Relaxed surfaces of VAlZn2 (P4/mmm)

Miller indices refer to the conventional cell with roughly a = 3.8 Å, c = 3.9 Å. A slab's termination, or an adsorbate's site, needn't be the most stable one. Unless it was free, the lattice is the bulk crystal's, which may come from another functional.

A (111) slab (4 Al, 4 V and 8 Zn atoms), relaxed in RPBE:
16
Lattice="5.4334 0 0 2.7167 4.7857 0 0 0 21.2696" pbc="T T F"
Zn 1.351 0.828 7.082
Zn 4.083 0.828 7.082
Al 2.717 3.242 7.115
V 5.433 3.217 7.456
V 2.717 1.684 9.537
Al 5.433 1.653 9.511
Zn 4.057 4.087 9.5
Zn 6.809 4.087 9.5
V 5.433 0.177 11.733
Al 2.717 0.207 11.759
Zn 4.057 2.559 11.77
Zn 6.809 2.559 11.77
V 5.433 3.429 13.813
Zn 1.366 1.033 14.187
Zn 4.068 1.033 14.187
Al 2.717 3.405 14.154

A (111) slab with CO added as an adsorbate (4 Al, 1 C, 1 O, 4 V and 8 Zn atoms), relaxed in RPBE with the first 8 atoms held:
18
Lattice="5.4334 0 0 2.7167 4.7857 0 0 0 21.2696" pbc="T T F"
Zn 1.351 0.828 5.832
Zn 4.083 0.828 5.832
Al 2.717 3.242 5.865
V 5.433 3.217 6.206
Zn 4.057 4.087 8.25
Zn 6.809 4.087 8.25
V 2.717 1.684 8.287
Al 5.433 1.653 8.261
Al 2.717 0.2 10.498
V 5.434 0.17 10.514
Zn 4.06 2.555 10.501
Zn 6.808 2.554 10.5
V 5.434 3.425 12.591
Zn 1.366 1.03 12.91
Zn 4.068 1.031 12.91
Al 2.717 3.388 12.87
C 5.433 3.477 14.55
O 5.433 3.497 15.718
